Relaxed structures from a DFT study of SnCl4 adsorbed on α-cristobalite SiO2(101) with 2.4 OSiMe3 and 2.4 OH per nm²

They can include metastable forms and reference structures, such as a clean host or a free molecule. Learned potentials proposed many of the starting structures, and made any amorphous part.

A slab (C12Cl4H48O64Si36Sn), relaxed in r2SCAN+rVV10 with the first 40 atoms held:
165
Lattice="12.8567 0 0 -2.0524 12.6918 0 0 0 33" pbc="T T F"
H 7.08 2.814 5
H 3.353 5.987 5
H -0.375 9.16 5
H 8.755 12.333 5
H 1.73 0.184 5.474
H 10.859 3.357 5.474
H 7.132 6.53 5.474
H 3.405 9.703 5.474
O 5.86 1.102 6.332
O 2.133 4.275 6.332
O 11.262 7.448 6.332
O 7.535 10.621 6.332
Si 6.589 2.542 6.355
Si 2.862 5.715 6.355
Si -0.866 8.888 6.355
Si 8.264 12.061 6.355
Si 2.254 0.294 6.843
O 9.267 0.518 6.773
Si 11.383 3.467 6.843
O 5.539 3.691 6.773
Si 7.656 6.64 6.843
O 1.812 6.864 6.773
Si 3.929 9.813 6.843
O 10.941 10.037 6.773
O 0 2.816 6.898
O 9.129 5.989 6.898
O 5.402 9.162 6.898
O 1.675 12.335 6.898
Si 5.232 0.017 7.345
O 2.383 1.84 7.29
Si 1.505 3.19 7.345
O 11.512 5.013 7.29
Si 10.634 6.363 7.345
O 7.785 8.186 7.29
Si 6.907 9.536 7.345
O 4.058 11.358 7.29
O 7.806 2.577 7.414
O 4.078 5.75 7.414
O 0.351 8.923 7.414
O 9.48 12.096 7.414
Si 9.103 1.722 7.834
Si 5.375 4.888 7.849
Si 1.651 8.068 7.836
Si 10.78 11.24 7.84
O 10.41 2.671 7.864
O 6.678 5.847 7.867
O 2.958 9.016 7.864
O -0.772 12.191 7.863
O 5.281 0.642 8.834
O 1.556 3.812 8.842
O 10.65 6.975 8.849
O 6.906 10.128 8.867
O 8.89 1.105 9.303
O 5.174 4.286 9.334
O 1.454 7.46 9.311
O 10.595 10.628 9.316
O 0.603 1.788 10.183
O 9.632 4.997 10.211
O 2.345 11.302 10.233
Si 4.961 0.123 10.329
Si 1.194 3.284 10.326
Si 10.288 6.468 10.345
O 6.01 8.166 10.347
Si 6.624 9.669 10.394
O 11.175 0.572 10.528
O 3.696 6.928 10.632
O 0.021 10.141 10.595
Si 9.673 1.122 10.71
O 7.386 3.704 10.675
Si -1.506 10.635 10.743
Si 5.871 4.237 10.791
Si 2.167 7.451 10.753
O 3.822 1.055 10.991
O 0.068 4.226 11.002
O 9.21 7.443 11.054
O 6.297 0.196 11.225
Si 12.625 0.838 11.194
Si 8.875 4 11.242
Si 1.486 10.366 11.243
O 5.532 10.602 11.151
O 9.713 2.62 11.32
O 2.486 3.304 11.284
O 11.611 6.47 11.264
Si 5.161 7.145 11.254
O 7.975 9.723 11.27
O 5.918 5.741 11.423
O 2.224 8.935 11.395
O -1.51 12.126 11.378
O 8.895 0.138 11.709
O 1.34 6.453 11.691
O 10.574 9.615 11.709
O 5.039 3.267 11.762
Si 3.679 2.4 11.892
Si -0.021 5.6 11.859
Si 9.175 8.828 11.893
Si 5.445 12.046 11.902
O 12.508 1.493 12.671
H 12.212 2.406 12.75
O 8.862 4.598 12.742
O 1.44 10.998 12.731
O 5.059 7.79 12.789
H 4.698 8.69 12.839
H 1.091 11.888 12.845
H 8.248 5.304 12.972
H 7.346 2.264 13.193
O 3.386 1.954 13.394
O -0.233 5.24 13.406
H -0.932 8.302 13.494
O 8.956 8.552 13.461
O 5.219 11.892 13.484
H 9.463 11.651 13.642
Cl 3.32 5.333 13.804
H 5.766 1.922 13.889
H 0.767 8.022 13.884
H 9.847 0.957 14.136
C 6.83 1.958 14.106
H 10.918 10.782 14.134
C -0.254 7.94 14.27
C 9.907 11.056 14.444
H 6.547 10.216 14.466
H 9.79 6.31 14.609
Si 7.513 0.338 14.7
H 1.093 3.474 14.685
H -0.151 12.185 14.717
H 6.998 2.747 14.844
Si -0.589 6.167 14.757
Cl 6.844 6.232 14.826
Si 8.935 9.515 14.829
H 0.418 1.851 14.866
C 9.32 0.638 15.038
Si 2.874 1.758 14.966
H 10.349 4.684 14.993
Sn 4.606 6.865 14.951
H -0.318 8.624 15.119
Cl 3.623 8.974 15.059
H 1.573 12.051 15.088
C 1.203 2.525 15.209
C 10.513 5.745 15.198
C 7.161 9.826 15.278
H 9.99 11.702 15.321
C 0.667 12.623 15.296
H 7.797 12.475 15.452
H 6.729 8.887 15.628
H 9.392 1.456 15.761
H 4.392 3.523 15.838
H 1.547 5.643 15.971
C 4.115 2.51 16.13
H 7.097 10.525 16.114
H 3.531 12.25 16.05
H 5.028 1.92 16.203
C 0.487 5.727 16.209
H 10.702 8.383 16.219
C 4.604 12.37 16.211
H 1.051 2.713 16.275
H 10.312 5.922 16.255
C 9.662 8.682 16.322
H 0.42 12.474 16.351
H 5.002 11.395 16.494
H 9.076 7.811 16.619
H 0.171 4.795 16.677
H 0.381 6.521 16.955
H 6.793 0.356 17.057
H 3.677 2.569 17.13
H 9.605 9.408 17.14
Cl 4.282 6.284 17.193

A slab (C12Cl4H48O64Si36Sn), relaxed in r2SCAN+rVV10 with the first 40 atoms held:
165
Lattice="12.8567 0 0 -2.0524 12.6918 0 0 0 33" pbc="T T F"
H 7.08 2.814 5
H 3.353 5.987 5
H -0.375 9.16 5
H 8.755 12.333 5
H 1.73 0.184 5.474
H 10.859 3.357 5.474
H 7.132 6.53 5.474
H 3.405 9.703 5.474
O 5.86 1.102 6.332
O 2.133 4.275 6.332
O 11.262 7.448 6.332
O 7.535 10.621 6.332
Si 6.589 2.542 6.355
Si 2.862 5.715 6.355
Si -0.866 8.888 6.355
Si 8.264 12.061 6.355
Si 2.254 0.294 6.843
O 9.267 0.518 6.773
Si 11.383 3.467 6.843
O 5.539 3.691 6.773
Si 7.656 6.64 6.843
O 1.812 6.864 6.773
Si 3.929 9.813 6.843
O 10.941 10.037 6.773
O 0 2.816 6.898
O 9.129 5.989 6.898
O 5.402 9.162 6.898
O 1.675 12.335 6.898
Si 5.232 0.017 7.345
O 2.383 1.84 7.29
Si 1.505 3.19 7.345
O 11.512 5.013 7.29
Si 10.634 6.363 7.345
O 7.785 8.186 7.29
Si 6.907 9.536 7.345
O 4.058 11.358 7.29
O 7.806 2.577 7.414
O 4.078 5.75 7.414
O 0.351 8.923 7.414
O 9.48 12.096 7.414
Si 9.105 1.722 7.836
Si 5.378 4.894 7.84
Si 1.648 8.068 7.834
Si 10.777 11.234 7.849
O 10.412 2.67 7.865
O 6.682 5.845 7.863
O 2.955 9.017 7.864
O -0.777 12.193 7.867
O 5.246 0.629 8.849
O 10.682 6.989 8.834
O 6.956 10.16 8.841
O 1.503 3.783 8.866
O 8.908 1.115 9.311
O 5.195 4.282 9.317
O 1.436 7.451 9.303
O 10.576 10.632 9.334
O 9.798 4.957 10.232
O 6.001 8.137 10.182
O 2.176 11.345 10.216
Si 4.885 0.125 10.347
O 0.608 1.822 10.349
Si 10.361 6.471 10.329
Si 6.593 9.633 10.326
Si 1.222 3.325 10.394
O 3.72 6.917 10.534
O 11.152 0.582 10.631
O 7.476 3.795 10.598
Si 5.95 4.291 10.744
Si 2.218 7.469 10.713
O -0.069 10.049 10.679
Si 9.623 1.106 10.752
Si -1.584 10.584 10.792
O 9.223 7.402 10.992
O 5.469 10.575 11.003
O 3.807 1.101 11.056
O 0.129 4.259 11.149
Si 8.943 4.021 11.244
O 11.697 6.544 11.225
Si 5.17 7.185 11.196
Si 1.42 10.347 11.246
O 6.209 0.129 11.262
Si 12.616 0.8 11.254
O 2.573 3.381 11.269
O 2.259 8.967 11.321
O 7.887 9.652 11.282
O 9.682 2.59 11.393
O 5.948 5.782 11.377
O -1.536 12.088 11.423
O 8.796 0.109 11.691
O 5.171 3.272 11.71
O 1.438 6.487 11.713
O 10.439 9.614 11.762
Si 3.772 2.486 11.893
Si 0.041 5.702 11.903
Si 9.078 8.748 11.892
Si 5.381 11.951 11.859
O 8.9 4.653 12.732
O 5.058 7.84 12.672
O 1.406 10.941 12.747
O 12.511 1.444 12.789
H 12.146 2.342 12.841
H 8.548 5.54 12.848
H 4.759 8.752 12.752
H 0.79 11.643 12.982
H -0.114 8.608 13.202
O 8.782 8.304 13.394
O 5.167 11.595 13.406
H 6.534 1.971 13.477
O 3.55 2.215 13.462
O -0.188 5.543 13.484
H 4.011 5.318 13.613
Cl 8.724 11.674 13.805
H 8.232 1.685 13.869
H 11.156 8.263 13.882
H 5.483 4.476 14.101
C -0.638 8.298 14.109
H 2.38 7.297 14.162
C 7.211 1.609 14.255
C 4.471 4.738 14.417
H 1.127 3.857 14.477
H 2.337 12.688 14.599
H 7.269 5.856 14.687
Si 0.041 6.677 14.705
H 6.49 9.838 14.67
Si 3.526 3.187 14.823
Si 4.814 12.533 14.752
Cl -0.609 12.579 14.827
H 5.803 8.223 14.875
H -0.478 9.085 14.851
Sn 12.062 0.515 14.953
Si 8.259 8.109 14.962
H 2.888 11.061 14.991
H 7.151 2.298 15.1
Cl 11.071 2.621 15.061
H 8.984 5.702 15.093
C 1.844 6.981 15.059
C 6.596 8.894 15.205
C 3.056 12.122 15.191
C 1.751 3.475 15.285
H 4.552 5.395 15.286
C 8.08 6.283 15.283
H 2.369 6.129 15.484
H 1.335 2.529 15.637
H 1.906 7.803 15.78
H 9.777 9.861 15.859
H 10.959 5.887 16.035
H 6.945 12.005 15.972
H 1.683 4.171 16.123
C 9.502 8.843 16.134
H 5.318 2.079 16.2
C -0.827 6.011 16.206
H 10.415 8.252 16.196
C 5.886 12.096 16.207
H 2.855 12.305 16.247
C 4.278 2.375 16.316
H 7.809 6.134 16.333
H 6.453 9.096 16.269
H -0.428 5.036 16.49
H 3.701 1.506 16.631
H 5.564 11.168 16.68
H 7.834 0.202 16.95
H 4.231 3.11 17.126
H -0.7 6.687 17.056
H 9.066 8.884 17.136
Cl 9.687 12.623 17.194

A slab (C12Cl4H48O64Si36Sn), relaxed in r2SCAN+rVV10 with the first 40 atoms held:
165
Lattice="12.8567 0 0 -2.0524 12.6918 0 0 0 33" pbc="T T F"
H 7.08 2.814 5
H 3.353 5.987 5
H -0.375 9.16 5
H 8.755 12.333 5
H 1.73 0.184 5.474
H 10.859 3.357 5.474
H 7.132 6.53 5.474
H 3.405 9.703 5.474
O 5.86 1.102 6.332
O 2.133 4.275 6.332
O 11.262 7.448 6.332
O 7.535 10.621 6.332
Si 6.589 2.542 6.355
Si 2.862 5.715 6.355
Si -0.866 8.888 6.355
Si 8.264 12.061 6.355
Si 2.254 0.294 6.843
O 9.267 0.518 6.773
Si 11.383 3.467 6.843
O 5.539 3.691 6.773
Si 7.656 6.64 6.843
O 1.812 6.864 6.773
Si 3.929 9.813 6.843
O 10.941 10.037 6.773
O 0 2.816 6.898
O 9.129 5.989 6.898
O 5.402 9.162 6.898
O 1.675 12.335 6.898
Si 5.232 0.017 7.345
O 2.383 1.84 7.29
Si 1.505 3.19 7.345
O 11.512 5.013 7.29
Si 10.634 6.363 7.345
O 7.785 8.186 7.29
Si 6.907 9.536 7.345
O 4.058 11.358 7.29
O 7.806 2.577 7.414
O 4.078 5.75 7.414
O 0.351 8.923 7.414
O 9.48 12.096 7.414
Si 9.106 1.722 7.835
Si 5.378 4.894 7.84
Si 1.648 8.068 7.834
Si 10.777 11.235 7.849
O 10.412 2.67 7.865
O 6.682 5.846 7.863
O 2.955 9.017 7.864
O -0.777 12.193 7.867
O 5.246 0.629 8.849
O 10.682 6.989 8.834
O 6.956 10.159 8.841
O 1.503 3.784 8.866
O 8.909 1.115 9.31
O 5.195 4.282 9.317
O 1.436 7.451 9.303
O 10.576 10.632 9.334
O 9.795 4.959 10.232
O 6 8.138 10.183
O 2.174 11.346 10.215
Si 4.883 0.125 10.346
O 0.605 1.823 10.347
Si 10.359 6.472 10.329
Si 6.592 9.634 10.326
Si 1.219 3.325 10.393
O 3.719 6.915 10.534
O 11.15 0.581 10.633
O 7.474 3.793 10.601
Si 5.949 4.291 10.744
Si 2.217 7.469 10.713
O -0.07 10.048 10.678
Si 9.622 1.107 10.753
Si -1.585 10.585 10.792
O 9.221 7.406 10.99
O 5.467 10.577 11.002
O 3.805 1.101 11.054
O 0.126 4.26 11.148
Si 8.941 4.021 11.245
O 11.694 6.545 11.226
Si 5.169 7.185 11.196
Si 1.419 10.347 11.245
O 6.206 0.13 11.264
Si 12.615 0.8 11.253
O 2.569 3.381 11.27
O 2.259 8.967 11.32
O 7.885 9.655 11.283
O 9.682 2.591 11.392
O 5.947 5.782 11.377
O -1.535 12.089 11.422
O 8.793 0.112 11.691
O 5.168 3.273 11.71
O 1.436 6.487 11.712
O 10.438 9.616 11.763
Si 3.769 2.486 11.893
Si 0.039 5.702 11.902
Si 9.077 8.75 11.891
Si 5.379 11.952 11.859
O 8.899 4.652 12.733
O 5.055 7.839 12.673
O 1.405 10.941 12.746
O 12.513 1.446 12.788
H 12.147 2.344 12.838
H 4.755 8.751 12.752
H 8.546 5.539 12.85
H 0.79 11.646 12.978
H -0.114 8.607 13.198
O 8.781 8.305 13.393
O 5.165 11.596 13.406
H 6.527 1.969 13.475
O 3.548 2.213 13.46
O -0.19 5.543 13.483
H 4.015 5.315 13.618
Cl 8.721 11.681 13.805
H 8.225 1.685 13.869
H 11.157 8.265 13.883
H 5.485 4.469 14.107
C -0.636 8.299 14.107
H 2.38 7.297 14.16
C 7.203 1.609 14.255
C 4.473 4.733 14.421
H 1.127 3.86 14.471
H 2.332 12.683 14.6
H 7.271 5.858 14.691
Si 0.041 6.678 14.703
H 6.491 9.842 14.672
Si 3.522 3.183 14.823
H -0.473 9.087 14.848
Si 4.809 12.532 14.752
Cl -0.612 12.579 14.826
H 5.804 8.226 14.869
Sn 12.06 0.522 14.951
Si 8.259 8.112 14.962
H 2.886 11.056 14.989
H 7.141 2.299 15.099
Cl 11.07 2.629 15.051
H 8.987 5.706 15.093
C 1.845 6.979 15.057
C 6.596 8.896 15.204
C 3.052 12.117 15.191
C 1.747 3.475 15.28
H 4.554 5.388 15.292
C 8.083 6.286 15.285
H 2.37 6.126 15.479
H 1.327 2.53 15.629
H 1.908 7.799 15.78
H 9.78 9.867 15.852
H 10.959 5.893 16.036
H 6.943 12.018 15.972
H 1.679 4.17 16.119
C 9.503 8.85 16.132
H 5.31 2.072 16.204
C -0.828 6.015 16.206
H 10.416 8.258 16.197
C 5.883 12.1 16.208
H 2.851 12.298 16.247
C 4.269 2.368 16.316
H 7.815 6.138 16.336
H 6.449 9.094 16.268
H -0.43 5.04 16.491
H 3.69 1.498 16.627
H 5.568 11.169 16.678
H 7.824 0.205 16.95
H 4.219 3.101 17.128
H -0.699 6.692 17.055
H 9.066 8.896 17.133
Cl 9.682 12.639 17.194

A slab (C12Cl4H48O64Si36Sn), relaxed in r2SCAN+rVV10 with the first 40 atoms held:
165
Lattice="12.8567 0 0 -2.0524 12.6918 0 0 0 33" pbc="T T F"
H 7.08 2.814 5
H 3.353 5.987 5
H -0.375 9.16 5
H 8.755 12.333 5
H 1.73 0.184 5.474
H 10.859 3.357 5.474
H 7.132 6.53 5.474
H 3.405 9.703 5.474
O 5.86 1.102 6.332
O 2.133 4.275 6.332
O 11.262 7.448 6.332
O 7.535 10.621 6.332
Si 6.589 2.542 6.355
Si 2.862 5.715 6.355
Si -0.866 8.888 6.355
Si 8.264 12.061 6.355
Si 2.254 0.294 6.843
O 9.267 0.518 6.773
Si 11.383 3.467 6.843
O 5.539 3.691 6.773
Si 7.656 6.64 6.843
O 1.812 6.864 6.773
Si 3.929 9.813 6.843
O 10.941 10.037 6.773
O 0 2.816 6.898
O 9.129 5.989 6.898
O 5.402 9.162 6.898
O 1.675 12.335 6.898
Si 5.232 0.017 7.345
O 2.383 1.84 7.29
Si 1.505 3.19 7.345
O 11.512 5.013 7.29
Si 10.634 6.363 7.345
O 7.785 8.186 7.29
Si 6.907 9.536 7.345
O 4.058 11.358 7.29
O 7.806 2.577 7.414
O 4.078 5.75 7.414
O 0.351 8.923 7.414
O 9.48 12.096 7.414
Si 9.104 1.72 7.84
Si 5.377 4.892 7.846
Si 1.649 8.071 7.833
O 10.41 2.671 7.867
O 6.682 5.843 7.866
O 2.958 9.015 7.865
Si 10.777 11.235 7.854
O -0.774 12.19 7.865
O 5.28 0.642 8.832
O 10.682 6.986 8.835
O 6.967 10.151 8.841
O 1.491 3.79 8.863
O 8.891 1.123 9.32
O 5.173 4.299 9.332
O 1.419 7.489 9.313
O 10.582 10.639 9.343
O 9.631 5.05 10.248
O 5.898 8.203 10.219
O 2.087 11.409 10.196
Si 4.817 0.182 10.306
O 0.455 1.896 10.34
Si 10.258 6.54 10.325
Si 6.514 9.693 10.321
Si 1.107 3.373 10.383
O 3.638 6.949 10.631
O 11.074 0.568 10.719
O 7.372 3.781 10.714
Si 2.144 7.537 10.75
Si 9.571 1.144 10.782
Si 5.859 4.33 10.795
O -0.122 10.084 10.79
Si -1.628 10.665 10.827
O 3.718 1.216 10.871
O 9.138 7.558 10.889
O 5.378 10.702 10.869
O 0.024 4.377 11.058
Si 5.104 7.235 11.246
O 6.081 0.204 11.307
Si 12.541 0.874 11.333
O 2.417 3.427 11.328
Si 8.862 4.061 11.277
O 11.535 6.6 11.306
Si 1.382 10.428 11.281
O 9.642 2.65 11.378
O 5.896 5.836 11.393
O 2.213 9.04 11.351
O 7.752 9.738 11.355
O -1.551 12.176 11.404
O 8.684 0.207 11.743
O 1.297 6.598 11.734
Si 3.645 2.509 11.841
O 5.008 3.375 11.773
O 10.328 9.751 11.805
Si 5.279 12.012 11.816
Si -0.072 5.761 11.898
Si 8.995 8.839 11.873
O 5.032 7.876 12.733
O 8.872 4.671 12.779
H 4.651 8.753 12.847
O 1.442 11.083 12.764
O 12.477 1.442 12.852
H 8.519 5.555 12.92
H 1.093 11.971 12.89
H 12.049 2.289 13.012
H 0.09 8.623 13.167
O 3.426 1.988 13.345
O 5.075 11.555 13.343
O 8.736 8.3 13.356
O -0.254 5.544 13.487
H 7.884 1.952 13.803
H 11.351 8.356 13.851
H 6.184 1.602 14.126
H 2.546 6.866 14.053
C -0.44 8.338 14.077
H 7.741 11.349 14.194
H 4.208 4.869 14.266
H 1.151 3.829 14.408
C 7.2 1.475 14.509
H 9.99 0.328 14.661
Si 0.136 6.674 14.671
H 6.326 9.572 14.661
Si 5.546 12.358 14.73
H 5.477 3.773 14.811
H -0.237 9.114 14.819
Si 3.291 2.636 14.873
C 7.394 12.103 14.905
H 0.907 2.185 14.989
C 4.449 4.091 14.995
H 7.591 5.789 15.001
C 1.973 6.729 14.971
Si 8.346 8.151 14.96
C 1.507 3.087 15.124
H 9.354 5.859 15.057
H 5.89 7.919 15.063
Cl 10.62 3.089 15.242
C 6.603 8.716 15.275
C 8.442 6.345 15.406
H 7.278 2.02 15.454
H 2.332 5.827 15.467
H 9.74 10.128 15.485
H 2.197 7.575 15.628
H 3.22 0.376 15.866
H 3.495 11.615 15.858
H 7.685 11.771 15.903
H 4.409 4.547 15.988
C 9.554 9.161 15.957
H 4.816 1.099 16.094
C 3.747 1.307 16.09
H 1.34 3.475 16.134
H 10.513 8.657 16.073
C 4.557 11.61 16.114
H 11.088 6.12 16.202
C -0.683 6.18 16.263
H 6.5 9.002 16.325
H 4.848 10.577 16.301
H 8.404 6.235 16.494
Cl 12.615 0.093 16.631
H -0.313 5.212 16.603
H -0.43 6.913 17.035
H 9.154 9.351 16.956
H 4.683 12.172 17.043
H 3.461 1.609 17.101
Sn 11.236 1.869 17.089
Cl 9.308 1.121 18.107
Cl 12.317 3.199 18.627

A slab (C12H48O64Si36), relaxed in r2SCAN+rVV10 with the first 40 atoms held:
160
Lattice="12.8567 0 0 -2.0524 12.6918 0 0 0 29" pbc="T T F"
H 7.08 2.814 5
H 3.353 5.987 5
H -0.375 9.16 5
H 8.755 12.333 5
H 1.73 0.184 5.474
H 10.859 3.357 5.474
H 7.132 6.53 5.474
H 3.405 9.703 5.474
O 5.86 1.102 6.332
O 2.133 4.275 6.332
O 11.262 7.448 6.332
O 7.535 10.621 6.332
Si 6.589 2.542 6.355
Si 2.862 5.715 6.355
Si -0.866 8.888 6.355
Si 8.264 12.061 6.355
Si 2.254 0.294 6.843
O 9.267 0.518 6.773
Si 11.383 3.467 6.843
O 5.539 3.691 6.773
Si 7.656 6.64 6.843
O 1.812 6.864 6.773
Si 3.929 9.813 6.843
O 10.941 10.037 6.773
O 0 2.816 6.898
O 9.129 5.989 6.898
O 5.402 9.162 6.898
O 1.675 12.335 6.898
Si 5.232 0.017 7.345
O 2.383 1.84 7.29
Si 1.505 3.19 7.345
O 11.512 5.013 7.29
Si 10.634 6.363 7.345
O 7.785 8.186 7.29
Si 6.907 9.536 7.345
O 4.058 11.358 7.29
O 7.806 2.577 7.414
O 4.078 5.75 7.414
O 0.351 8.923 7.414
O 9.48 12.096 7.414
Si 9.103 1.722 7.84
Si 1.649 8.069 7.834
Si 10.779 11.238 7.847
O 10.412 2.67 7.866
Si 5.376 4.889 7.854
O 6.68 5.844 7.865
O 2.956 9.017 7.866
O -0.773 12.191 7.866
O 5.275 0.655 8.828
O 1.531 3.805 8.847
O 10.68 6.981 8.836
O 6.926 10.148 8.85
O 8.886 1.139 9.325
O 5.185 4.293 9.344
O 1.426 7.47 9.309
O 10.584 10.641 9.334
O 9.575 5.061 10.239
O 2.153 11.414 10.215
Si 4.846 0.205 10.316
O 0.472 1.88 10.261
Si 1.105 3.365 10.342
Si 10.24 6.533 10.321
O 5.892 8.233 10.299
Si 6.526 9.717 10.357
O 3.642 6.922 10.647
O 11.087 0.588 10.676
Si 2.146 7.509 10.748
O -0.079 10.112 10.734
Si 9.59 1.18 10.775
O 7.344 3.75 10.788
Si 5.835 4.322 10.828
Si -1.591 10.669 10.799
O 3.735 1.22 10.897
O -0.003 4.376 10.949
O 9.134 7.561 10.886
O 5.424 10.725 10.982
O 6.13 0.251 11.289
Si 12.558 0.88 11.275
O 2.37 3.411 11.339
Si 8.844 4.077 11.303
O 11.514 6.581 11.308
Si 5.095 7.228 11.29
O 2.234 9.018 11.329
O 7.817 9.777 11.325
Si 1.421 10.412 11.258
O 9.664 2.684 11.373
O 5.901 5.835 11.404
O -1.541 12.179 11.388
O 1.274 6.589 11.734
O 8.732 0.25 11.763
O 4.944 3.401 11.809
Si -0.085 5.722 11.849
Si 9.041 8.858 11.848
O 10.402 9.729 11.78
Si 3.598 2.507 11.875
Si 5.316 12.08 11.864
O 12.506 1.486 12.78
O 8.882 4.713 12.795
O 4.991 7.832 12.791
O 1.463 11.023 12.76
H 12.121 2.359 12.907
H 8.533 5.601 12.924
H 4.61 8.709 12.905
H 1 11.848 12.927
O 3.326 1.99 13.365
O -0.263 5.366 13.406
O 8.796 8.345 13.352
O 5.093 11.74 13.419
H 7.447 2.128 13.466
H 0.207 8.504 13.602
H 5.75 1.841 13.853
H 11.379 8.105 13.942
H 9.224 11.333 14.118
C 6.764 1.77 14.243
H 1.004 3.554 14.299
H 2.441 6.734 14.261
C -0.465 8.063 14.344
H -0.645 12.421 14.329
H 6.312 9.948 14.403
H 9.676 0.47 14.609
H 10.619 10.392 14.643
Si 0.056 6.318 14.745
Si 7.244 0.049 14.756
Si 2.663 1.785 14.87
Si 8.583 9.04 14.854
C 9.574 10.618 14.867
H 6.255 8.307 15.044
H 0.922 11.973 15.043
C 2.158 0.004 15.077
H 6.851 2.464 15.083
C 1.147 2.836 15.106
C 1.883 6.339 15.113
C 6.762 9.271 15.129
H 0.25 2.217 15.161
H -0.422 8.701 15.231
C 8.988 0.144 15.394
H 2.289 5.357 15.355
H 3.04 11.927 15.667
H 10.874 5.474 15.838
H 9.54 11.118 15.838
H 7.3 11.892 15.795
H 4.256 3.315 15.975
H 1.23 3.395 16.04
H 8.771 6.868 16.021
H 2.077 6.998 15.965
C 4.071 11.964 16.02
H 4.806 1.648 16.147
C 3.925 2.287 16.142
C 11.92 5.576 16.131
H 10.291 7.76 16.13
C 9.208 7.862 16.145
H 6.571 9.665 16.13
H -0.38 12.59 16.052
H 9.031 0.888 16.195
H 4.391 10.936 16.208
H -0.567 4.583 16.386
H -0.897 6.192 17.033
H 4.088 12.499 16.972
H 3.472 2.242 17.136
H 8.921 8.222 17.137
